Relaxed structures from a DFT study of these cases:
- N on O's site with added H near the interface of amorphous HfO2 on amorphous In3GaZn2O8
- N on O's site near the interface of amorphous HfO2 on amorphous In3GaZn2O8

They can include metastable forms and reference structures, such as a clean host or a free molecule. Learned potentials proposed many of the starting structures, and made any amorphous part.

A periodic cell (Ga10HHf40In30NO159Zn20, charge +1, net moment 1 μB), relaxed in r2SCAN:
261
Lattice="11 0 0 0 11 0 0 0 26.6804" pbc="T T T"
O 7.913 0.965 0.004
O 4.35 5.737 0.329
In 1.721 9.254 0.252
O 5.054 0.035 0.523
Ga 0.854 4.085 0.738
O 3.465 8.258 0.727
In 9.649 1.84 0.947
O 10.525 5.399 0.919
Zn 5.033 1.91 1.048
O 0.397 7.799 1.134
O 7 5.307 1.427
Zn 6.908 7.396 1.424
O 7.422 9.639 1.467
O 8.856 7.334 1.601
In 9.612 9.386 1.789
O 0.58 2.622 1.916
In 4.86 9.502 1.93
O 0.702 10.225 1.905
In 1.885 0.961 1.972
O 1.946 5.049 1.995
Zn 7.212 0.476 2.091
In 3.659 6.508 2.105
In 8.879 5.257 2.33
O 3.556 2.19 2.379
Zn 5.914 4.126 2.438
Ga 0.73 6.455 2.396
O 9.224 0.408 2.473
O 6.382 2.276 2.526
O 9.126 3.193 2.764
O 5.384 7.616 2.771
O 3.145 10.424 2.935
Zn 3.019 3.807 3.3
O 2.112 7.337 3.3
O 4.597 5.022 3.472
O 5.811 10.726 3.485
Zn 4.301 0.913 3.75
O 10.523 5.887 3.667
In 1.547 9.254 3.679
O 10.266 9.085 3.891
Zn 7.727 2.418 3.963
In 10.982 3.42 3.969
O 0.708 1.298 4.241
O 7.897 5.614 4.242
In 9.983 0.143 4.48
In 5.776 6.559 4.652
In 9.261 7.352 4.667
O 1.863 3.875 4.822
O 7.295 8.075 4.886
O 8.056 0.706 4.981
In 6.785 9.983 5.145
O 3.542 1.367 5.406
O 7.066 3.082 5.693
O 9.81 3.669 5.651
O 3.826 6.88 5.68
O 1.841 9.29 5.754
Ga 8.097 4.639 5.856
In 1.533 1.266 6.189
In 2.608 5.214 6.23
O 6.315 5.516 6.37
O 4.73 9.666 6.393
O 10.641 0.081 6.507
Ga 3.23 8.365 6.54
O 9.88 7.955 6.551
Ga 4.233 0.556 6.889
Zn 5.522 3.626 6.88
In 7.623 1.402 6.999
Zn 0.278 9.218 6.96
H 5.347 9.492 7.13
O 7.21 10.321 7.176
O 5.569 1.622 7.443
O 3.825 4.21 7.519
O 8.808 5.324 7.452
O 1.008 5.553 7.455
In 10.566 4.008 7.678
N 2.652 0.226 7.819
O 0.875 2.313 7.946
Ga 9.141 7.063 7.942
O 9.087 2.317 8.086
Zn 6.372 6.066 8.189
O 2.851 8.059 8.296
In 10.374 0.605 8.571
O 6.339 4.088 8.817
O 7.536 7.572 8.754
O 0.475 9.736 8.853
Zn 1.455 6.704 8.989
In 7.077 9.69 9.16
O 10.413 7.013 9.283
Zn 5.413 1.294 9.46
Zn 2.053 2.02 9.45
In 2.611 9.789 9.542
In 4.316 4.455 9.576
O 5.004 10.352 9.582
O 7.295 1.166 9.684
O 9.074 10.05 9.725
In 8.023 3.357 9.753
O 10.044 4.242 9.805
O 5.267 6.431 9.827
O 3.964 2.426 9.878
O 2.639 5.635 10.238
Ga 10.511 8.79 10.261
O 10.455 1.223 10.526
O 2.299 0.476 10.731
O 1.339 8.02 10.713
Ga 9.796 5.911 10.784
In 6.997 7.054 11.023
In 3.743 7.196 11.106
O 1.641 2.973 11.21
O 8.005 5.26 11.173
O 6.663 9.086 11.212
In 8.556 0.578 11.263
O 9.167 7.669 11.325
In 10.591 3.05 11.631
O 3.542 9.167 11.573
Ga 5.157 10.119 11.575
O 8.478 2.694 11.762
Zn 0.773 0.391 11.884
In 3.57 1.921 11.95
O 4.057 4.074 12.08
In 2.028 4.8 12.127
O 10.803 9.699 12.073
O 5.437 0.892 12.209
O 10.865 5.247 12.181
O 5.377 6.768 12.541
In 1.33 8.347 12.799
Zn 8.041 4.218 12.909
O 8.077 10.711 13.049
In 9.119 8.8 13.101
O 10.792 1.513 13.163
O 2.586 6.601 13.185
Ga 4.976 5.106 13.264
O 2.58 0.982 13.554
O 5.201 9.862 13.669
O 6.388 4.095 13.794
O 10.696 7.508 13.877
O 1.211 3.924 13.958
Zn 5.864 8.052 13.989
O 7.713 7.681 14.051
Hf 6.357 0.429 14.229
Zn 3.374 10.369 14.343
O 9.199 4.582 14.411
Hf 10.965 5.594 14.39
Zn 9.764 0.711 14.692
Hf 1.167 2.027 14.706
O 2.236 8.771 14.678
O 4.306 5.298 14.998
O 5.186 1.933 15.083
O 8.066 0.43 15.411
Hf 3.136 6.996 15.357
O 0.474 10.942 15.376
Zn 8.278 6.721 15.568
O 10.421 2.42 15.678
O 4.894 7.983 15.673
Hf 5.811 3.901 15.771
O 1.48 5.92 15.836
O 2.455 2.387 16.227
O 5.838 10.767 16.175
O 9.989 5.958 16.259
O 3.102 10.729 16.289
O 7.473 2.805 16.376
Hf 9.244 3.866 16.436
O 6.942 5.455 16.38
Hf 1.354 9.74 16.673
Hf 4.333 1.21 16.849
O 7.64 7.953 17.043
Hf 5.811 8.944 17.205
Hf 7.787 0.926 17.334
O 4.653 3.412 17.345
O 2.506 7.836 17.29
O 10.799 8.295 17.374
O 0.134 4.119 17.594
Hf 0.642 6.424 17.663
O 9.482 10.692 17.664
Hf 2.016 3.324 17.916
O 8.618 4.654 18.221
O 5.939 1.28 18.316
O 9.234 2.088 18.256
Hf 7.069 6.027 18.35
Hf 9.04 8.815 18.334
O 5.303 7.394 18.425
O 4.488 9.911 18.527
O 7.224 10.035 18.523
O 1.287 10.675 18.474
O 3.357 1.885 18.675
O 2.184 5.191 18.718
O 0.889 2.141 19.126
Hf 10.481 0.569 19.235
Hf 5.235 3.003 19.439
Hf 10.047 3.685 19.436
O 5.975 4.823 19.353
Hf 3.593 8.153 19.355
O 10.674 5.878 19.507
O 8.339 7.196 19.49
O 1.478 7.723 19.736
O 10.008 9.489 20.001
Hf 5.905 10.709 20.042
Hf 2.502 0.67 20.085
O 6.823 2.436 20.506
Hf 1.525 5.785 20.641
O 4.516 1.042 20.727
O 9.821 1.948 20.714
O 8.718 4.507 20.743
O 3.619 6.591 20.653
O 2.719 9.704 20.732
O 5.093 9.048 20.915
O 0.638 0.186 21.007
O 0.491 3.996 21.037
O 4.277 3.692 21.132
Hf 9.293 6.356 21.138
Hf 0.701 9.076 21.191
O 7.34 10.674 21.391
O 2.301 1.923 21.713
O 0.099 6.985 21.887
Hf 7.49 3.476 21.992
Hf 0.321 2.146 22.076
O 8.028 7.622 22.095
Hf 4.399 5.495 22.199
O 6.413 5.2 22.382
O 2.263 5.639 22.535
Hf 4.149 2.15 22.643
Hf 3.907 9.134 22.583
Hf 8.204 9.535 22.669
O 1.961 8.566 22.823
O 10.217 9.411 22.8
O 4.2 0.031 23.114
O 8.861 5.375 23.094
O 6.19 2.359 23.264
O 8.889 2.61 23.29
O 4.798 7.366 23.276
O 4.036 4.057 23.614
O 0.608 0.672 23.726
O 0.441 3.25 23.811
Hf 7.261 6.585 23.796
Hf 1.352 6.867 23.821
O 7.267 8.646 24.269
O 8.607 10.921 24.279
Hf 9.733 4.199 24.537
O 3.217 1.838 24.554
Hf 7.513 1.717 24.693
Hf 10.51 10.252 24.689
O 6.135 0.185 24.935
O 10.931 5.908 24.907
O 3.739 9.199 24.863
O 5.758 5.793 24.996
O 2.802 6.299 25.057
O 0.583 8.502 25.24
Hf 4.127 0.12 25.254
Hf 1.182 1.897 25.263
O 8.07 3.504 25.52
O 8.396 6.277 25.508
Hf 3.874 4.315 25.582
Hf 4.483 7.378 25.579
Hf 7.29 9.87 26.059
O 10.842 0.574 26.203
O 10.621 3.133 26.199
O 9.295 9.144 26.22
O 5.326 3.147 26.314
O 2.191 3.503 26.288
Zn 6.783 4.706 26.295
Hf 10.034 7.109 26.35
O 2.383 0.31 26.505
O 6.026 8.297 26.567

A periodic cell (Ga10HHf40In30NO159Zn20, charge +1, net moment 1 μB), relaxed in r2SCAN:
261
Lattice="11 0 0 0 11 0 0 0 26.6804" pbc="T T T"
O 4.352 5.745 0.332
In 1.729 9.255 0.254
O 5.056 0.022 0.521
Ga 0.854 4.085 0.748
O 3.475 8.266 0.735
O 10.526 5.399 0.919
In 9.643 1.84 0.951
Zn 5.051 1.891 1.064
O 0.41 7.797 1.136
O 7.009 5.319 1.422
Zn 6.917 7.411 1.423
O 7.434 9.643 1.464
O 8.867 7.342 1.604
In 9.619 9.396 1.79
O 0.586 2.619 1.922
O 0.705 10.229 1.898
In 1.894 0.963 1.974
O 1.95 5.052 1.997
In 4.858 9.514 1.957
In 3.661 6.511 2.112
Zn 7.22 0.447 2.171
In 8.885 5.258 2.328
O 3.567 2.179 2.399
Zn 5.913 4.128 2.415
Ga 0.737 6.455 2.404
O 9.235 0.411 2.475
O 6.415 2.289 2.493
O 9.138 3.199 2.772
O 5.39 7.617 2.761
O 3.132 10.424 2.961
Zn 3.03 3.8 3.313
O 2.115 7.342 3.311
O 4.605 5.019 3.461
O 5.816 10.735 3.489
O 10.52 5.902 3.67
In 1.526 9.256 3.681
Zn 4.286 0.891 3.799
O 10.279 9.101 3.901
Zn 7.721 2.425 3.953
In 10.984 3.416 3.978
O 7.9 5.613 4.237
O 0.692 1.308 4.273
In 9.956 0.152 4.502
In 5.808 6.557 4.629
In 9.254 7.369 4.65
O 1.852 3.936 4.816
O 8.02 0.704 4.949
O 7.304 8.09 4.862
In 6.689 9.959 5.252
O 3.542 1.438 5.439
O 3.867 6.89 5.65
O 7.052 3.091 5.681
O 9.804 3.676 5.661
O 1.837 9.247 5.769
Ga 8.089 4.643 5.853
In 1.554 1.255 6.211
In 2.593 5.278 6.217
O 4.768 9.75 6.195
Ga 3.418 8.505 6.342
O 6.312 5.5 6.355
O 10.655 0.068 6.519
O 9.89 7.919 6.55
Ga 4.276 0.447 6.83
Zn 5.478 3.598 6.848
Zn 0.268 9.199 6.943
In 7.632 1.427 6.962
O 7.426 10.355 7.189
O 5.565 1.596 7.418
O 3.82 4.272 7.505
O 8.787 5.31 7.471
O 1.009 5.555 7.499
In 10.551 3.99 7.684
N 2.687 0.16 7.799
Ga 9.125 7.053 7.936
O 0.866 2.3 7.954
O 9.076 2.323 8.1
Zn 6.384 6.047 8.164
O 3.111 8.051 8.208
H 3.907 7.573 8.53
In 10.338 0.572 8.564
O 6.307 4.121 8.844
O 7.517 7.561 8.751
O 0.504 9.688 8.847
Zn 1.352 6.579 9.108
In 7.02 9.702 9.09
O 10.373 7.007 9.307
Zn 5.377 1.303 9.412
Zn 2.028 2.042 9.463
In 4.294 4.47 9.56
In 2.633 9.814 9.566
O 4.966 10.371 9.616
O 7.256 1.194 9.704
O 5.146 6.56 9.732
O 9.055 10.039 9.709
In 7.995 3.347 9.756
O 10.02 4.246 9.82
O 3.941 2.442 9.876
Ga 10.481 8.79 10.24
O 2.628 5.61 10.27
O 10.426 1.207 10.52
O 2.285 0.493 10.738
O 1.403 7.994 10.658
Ga 9.743 5.9 10.812
In 6.963 7.08 10.965
In 8.514 0.564 11.249
O 1.616 2.964 11.226
O 7.947 5.269 11.172
In 3.701 7.171 11.226
O 6.667 9.112 11.177
O 9.141 7.667 11.33
In 10.565 3.035 11.63
O 3.536 9.178 11.595
Ga 5.16 10.129 11.585
O 8.461 2.693 11.77
Zn 0.751 0.39 11.873
In 3.573 1.915 11.949
O 10.819 9.666 12.031
O 4.051 4.073 12.091
O 5.438 0.898 12.238
In 2.013 4.765 12.163
O 10.846 5.244 12.189
O 5.397 6.747 12.53
In 1.324 8.345 12.786
Zn 8.024 4.216 12.915
In 9.113 8.795 13.099
O 8.095 10.707 13.058
O 10.788 1.5 13.162
O 2.588 6.6 13.163
Ga 4.982 5.09 13.278
O 2.584 0.984 13.559
O 5.209 9.851 13.667
O 6.381 4.076 13.815
O 10.697 7.51 13.866
O 1.192 3.92 13.979
Zn 5.872 8.044 13.996
O 7.717 7.682 14.068
Hf 6.349 0.43 14.243
Zn 3.375 10.366 14.338
O 9.184 4.579 14.417
Hf 10.947 5.594 14.396
Zn 9.752 0.702 14.685
Hf 1.158 2.009 14.715
O 2.241 8.762 14.66
O 4.297 5.305 15
O 5.18 1.929 15.103
O 8.056 0.44 15.418
Hf 3.134 7.01 15.376
O 0.468 10.932 15.371
Zn 8.268 6.717 15.584
O 10.409 2.408 15.677
O 4.9 7.981 15.677
Hf 5.799 3.9 15.795
O 1.472 5.93 15.825
O 2.445 2.371 16.232
O 5.827 10.758 16.175
O 9.983 5.957 16.26
O 3.095 10.717 16.284
O 7.464 2.811 16.392
Hf 9.242 3.86 16.442
O 6.924 5.461 16.392
Hf 1.347 9.74 16.685
Hf 4.323 1.196 16.86
O 7.641 7.954 17.053
Hf 5.813 8.943 17.214
Hf 7.787 0.931 17.344
O 2.503 7.839 17.283
O 4.623 3.417 17.355
O 10.797 8.293 17.379
O 0.14 4.12 17.587
Hf 0.641 6.419 17.665
O 9.483 10.696 17.669
Hf 2.026 3.324 17.918
O 8.623 4.66 18.22
O 5.936 1.282 18.318
O 9.236 2.095 18.255
Hf 9.041 8.818 18.343
Hf 7.072 6.029 18.361
O 5.303 7.397 18.434
O 4.487 9.918 18.526
O 7.224 10.04 18.526
O 1.285 10.679 18.476
O 3.355 1.876 18.68
O 2.185 5.197 18.715
O 0.891 2.148 19.128
Hf 10.483 0.576 19.24
Hf 5.232 3.003 19.45
Hf 10.054 3.691 19.439
O 5.974 4.819 19.35
Hf 3.601 8.161 19.377
O 10.679 5.881 19.506
O 8.344 7.2 19.497
O 1.488 7.729 19.74
O 10.01 9.494 20.005
Hf 5.903 10.713 20.047
Hf 2.5 0.677 20.101
O 6.825 2.437 20.506
Hf 1.531 5.789 20.645
O 4.517 1.048 20.734
O 9.822 1.955 20.714
O 8.717 4.511 20.738
O 3.625 6.588 20.659
O 2.719 9.713 20.74
O 5.086 9.048 20.913
O 0.635 0.191 21.011
O 0.491 4.002 21.041
O 4.279 3.696 21.139
Hf 9.297 6.357 21.146
Hf 0.703 9.08 21.198
O 7.338 10.671 21.392
O 2.299 1.93 21.723
O 0.106 6.988 21.885
Hf 7.495 3.479 21.995
Hf 0.317 2.152 22.087
O 8.033 7.622 22.096
Hf 4.404 5.499 22.214
O 6.418 5.202 22.385
O 2.265 5.641 22.539
Hf 3.909 9.137 22.595
Hf 4.153 2.155 22.654
Hf 8.212 9.536 22.669
O 1.965 8.568 22.827
O 10.226 9.408 22.802
O 4.202 0.035 23.118
O 8.867 5.377 23.092
O 6.195 2.362 23.262
O 8.902 2.615 23.285
O 4.804 7.372 23.278
O 4.041 4.059 23.624
O 0.609 0.678 23.728
O 0.445 3.257 23.817
Hf 7.267 6.59 23.803
Hf 1.358 6.869 23.829
O 7.277 8.651 24.267
O 8.617 10.924 24.269
Hf 9.736 4.207 24.544
O 3.221 1.841 24.561
Hf 7.525 1.714 24.691
Hf 10.515 10.253 24.693
O 6.139 0.192 24.934
O 10.938 5.911 24.911
O 3.741 9.201 24.865
O 5.763 5.796 24.998
O 2.808 6.303 25.059
O 0.591 8.504 25.243
Hf 4.131 0.122 25.261
Hf 1.183 1.899 25.27
O 8.066 3.509 25.51
O 8.407 6.276 25.505
Hf 3.873 4.318 25.594
Hf 4.491 7.383 25.592
Hf 7.294 9.882 26.066
O 10.847 0.575 26.204
O 10.618 3.133 26.204
O 9.301 9.147 26.218
O 5.318 3.154 26.338
O 2.189 3.506 26.292
Zn 6.781 4.703 26.297
Hf 10.041 7.114 26.356
O 2.387 0.315 26.509
O 6.041 8.298 26.558
O 7.926 0.965 26.667

A periodic cell (Ga10HHf40In30NO159Zn20), relaxed in r2SCAN:
261
Lattice="11 0 0 0 11 0 0 0 26.6804" pbc="T T T"
In 1.729 9.242 0.24
O 4.366 5.737 0.321
O 5.06 0.026 0.507
O 3.482 8.269 0.713
Ga 0.856 4.076 0.75
O 10.53 5.393 0.91
In 9.648 1.833 0.953
Zn 5.127 1.9 1.033
O 0.4 7.801 1.121
O 7.03 5.288 1.43
Zn 6.921 7.383 1.419
O 7.444 9.649 1.458
O 8.864 7.328 1.573
In 9.631 9.381 1.778
In 1.942 0.95 1.916
In 4.877 9.507 1.933
O 0.731 10.227 1.888
O 0.634 2.604 1.952
O 1.956 5.08 1.959
In 3.674 6.528 2.092
Zn 7.252 0.423 2.241
In 8.914 5.247 2.346
O 3.602 2.197 2.362
Ga 0.738 6.473 2.403
O 9.258 0.401 2.472
O 6.409 2.273 2.534
Zn 5.954 4.135 2.487
O 5.399 7.618 2.745
O 9.178 3.18 2.757
O 3.159 10.454 2.949
Zn 3.026 3.847 3.206
O 2.128 7.367 3.273
O 4.609 5.043 3.464
O 5.825 10.7 3.489
Zn 4.361 0.918 3.705
O 10.524 5.932 3.664
In 1.543 9.279 3.684
O 10.261 9.078 3.864
Zn 7.779 2.444 3.962
In 0.05 3.323 4.027
O 7.89 5.62 4.225
O 0.696 1.224 4.371
In 9.914 0.096 4.517
In 9.231 7.372 4.65
In 5.758 6.603 4.663
O 1.944 3.923 4.776
O 7.979 0.693 4.925
O 7.279 8.106 4.85
In 6.619 9.948 5.303
O 3.588 1.441 5.408
H 3.54 2.397 5.569
O 9.803 3.665 5.622
O 7.058 3.116 5.658
O 3.823 6.965 5.664
O 1.773 9.327 5.748
Ga 8.102 4.658 5.844
In 2.6 5.317 6.204
O 4.679 9.779 6.203
In 1.439 0.921 6.337
O 6.319 5.545 6.363
O 9.868 7.883 6.544
Ga 3.312 8.525 6.515
O 10.482 10.959 6.551
In 7.624 1.424 6.941
Zn 5.559 3.646 6.904
Ga 4.272 0.405 7.022
Zn 0.247 9.13 7.003
O 7.383 10.357 7.204
O 5.574 1.615 7.397
O 3.808 4.199 7.436
O 8.804 5.282 7.457
O 0.997 5.532 7.45
In 10.569 3.963 7.674
N 2.692 0.311 7.908
O 0.754 2.232 7.929
Ga 9.122 7.02 7.946
O 9.031 2.344 8.081
Zn 6.326 6.094 8.177
O 2.808 8.073 8.235
In 10.255 0.588 8.595
O 6.307 4.113 8.805
O 7.524 7.553 8.753
O 0.42 9.738 8.866
Zn 1.437 6.723 8.961
In 7.012 9.664 9.108
Zn 2.194 1.821 9.246
O 10.392 7.009 9.287
Zn 5.422 1.342 9.441
In 4.263 4.465 9.526
In 2.577 9.804 9.489
O 5.008 10.401 9.579
O 7.28 1.248 9.728
In 7.994 3.372 9.76
O 10.025 4.243 9.806
O 5.236 6.438 9.813
O 9.004 10.038 9.76
O 3.979 2.457 9.89
O 2.616 5.645 10.219
Ga 10.47 8.79 10.268
O 10.396 1.189 10.547
O 1.317 8.018 10.706
O 2.302 0.437 10.788
Ga 9.783 5.903 10.788
In 6.976 7.054 11.011
In 3.723 7.2 11.091
O 1.64 2.962 11.203
O 7.981 5.258 11.169
O 6.621 9.078 11.19
In 8.492 0.579 11.279
O 9.146 7.656 11.335
In 10.599 3.029 11.583
O 3.532 9.159 11.569
Ga 5.129 10.135 11.552
O 8.488 2.706 11.79
Zn 0.74 0.384 11.856
In 3.52 1.924 11.923
O 4.036 4.082 12.092
In 2.011 4.79 12.108
O 10.778 9.689 12.082
O 5.412 0.894 12.231
O 10.851 5.248 12.19
O 5.359 6.766 12.537
In 1.327 8.357 12.786
Zn 8.044 4.22 12.914
In 9.107 8.795 13.105
O 8.04 10.692 13.059
O 10.806 1.509 13.17
O 2.557 6.597 13.196
Ga 4.964 5.104 13.261
O 2.61 1.019 13.602
O 5.184 9.859 13.68
O 6.387 4.114 13.805
O 10.695 7.52 13.888
O 1.216 3.945 13.977
Zn 5.849 8.053 13.974
O 7.7 7.689 14.065
Hf 6.34 0.425 14.214
Zn 3.365 10.379 14.337
O 9.184 4.618 14.426
Hf 10.967 5.606 14.386
Zn 9.768 0.729 14.692
Hf 1.172 2.049 14.692
O 2.228 8.78 14.68
O 4.301 5.303 15.003
O 5.195 1.944 15.101
Hf 3.131 6.997 15.344
O 8.062 0.462 15.402
O 0.468 10.952 15.393
Zn 8.277 6.713 15.564
O 10.417 2.436 15.678
O 4.89 7.981 15.675
Hf 5.806 3.91 15.773
O 1.481 5.931 15.845
O 2.452 2.385 16.238
O 5.842 10.77 16.18
O 9.995 5.969 16.272
O 3.108 10.727 16.298
O 7.473 2.825 16.394
Hf 9.248 3.879 16.436
O 6.935 5.466 16.391
Hf 1.356 9.749 16.666
Hf 4.33 1.216 16.846
O 7.641 7.958 17.045
Hf 5.811 8.946 17.197
Hf 7.784 0.936 17.324
O 2.512 7.838 17.302
O 4.643 3.427 17.354
O 10.802 8.304 17.379
O 0.138 4.124 17.601
Hf 0.643 6.433 17.664
O 9.48 10.699 17.662
Hf 2.021 3.329 17.918
O 8.621 4.66 18.227
O 5.936 1.287 18.314
O 9.236 2.09 18.261
Hf 9.04 8.822 18.331
Hf 7.071 6.033 18.353
O 5.305 7.398 18.428
O 4.49 9.911 18.53
O 7.225 10.041 18.524
O 1.288 10.68 18.479
O 3.359 1.89 18.68
O 2.188 5.197 18.726
O 0.891 2.146 19.13
Hf 10.482 0.573 19.232
Hf 3.588 8.155 19.339
Hf 5.236 3.009 19.435
Hf 10.05 3.687 19.434
O 5.978 4.829 19.361
O 10.677 5.88 19.512
O 8.346 7.202 19.491
O 1.474 7.726 19.738
O 10.009 9.495 20
Hf 5.91 10.713 20.038
Hf 2.502 0.673 20.084
O 6.826 2.44 20.502
Hf 1.528 5.788 20.642
O 4.52 1.048 20.726
O 9.823 1.95 20.717
O 8.722 4.509 20.743
O 3.621 6.603 20.656
O 2.724 9.706 20.727
O 5.106 9.056 20.918
O 0.64 0.19 21.008
O 0.492 4 21.043
O 4.277 3.697 21.129
Hf 9.3 6.358 21.135
Hf 0.704 9.081 21.188
O 7.346 10.681 21.39
O 2.303 1.927 21.713
O 0.103 6.987 21.891
Hf 7.495 3.477 21.988
Hf 0.323 2.15 22.076
O 8.035 7.624 22.091
Hf 4.405 5.499 22.194
O 6.42 5.202 22.378
O 2.269 5.64 22.535
Hf 4.154 2.155 22.637
Hf 3.915 9.134 22.574
Hf 8.208 9.538 22.665
O 1.968 8.566 22.817
O 10.223 9.411 22.797
O 4.203 0.033 23.105
O 8.87 5.376 23.092
O 6.194 2.364 23.257
O 8.898 2.616 23.287
O 4.808 7.366 23.271
O 4.042 4.063 23.612
O 0.613 0.674 23.722
O 0.443 3.252 23.817
Hf 7.27 6.588 23.792
Hf 1.36 6.87 23.82
O 7.275 8.649 24.266
O 8.618 10.927 24.266
O 3.223 1.841 24.547
Hf 9.736 4.208 24.541
Hf 7.523 1.72 24.689
Hf 10.515 10.253 24.685
O 6.144 0.189 24.922
O 10.942 5.907 24.905
O 3.753 9.2 24.851
O 5.772 5.794 24.992
O 2.812 6.305 25.055
Hf 4.139 0.121 25.241
O 0.593 8.504 25.229
Hf 1.187 1.898 25.259
O 8.079 3.508 25.517
O 8.406 6.268 25.496
Hf 3.881 4.314 25.582
Hf 4.501 7.381 25.573
Hf 7.298 9.887 26.068
O 10.854 0.573 26.2
O 10.632 3.125 26.214
O 9.303 9.146 26.207
O 5.34 3.141 26.289
O 2.2 3.496 26.297
Zn 6.786 4.704 26.3
Hf 10.035 7.105 26.35
O 2.393 0.305 26.486
O 6.043 8.297 26.563
O 7.927 0.969 26.662
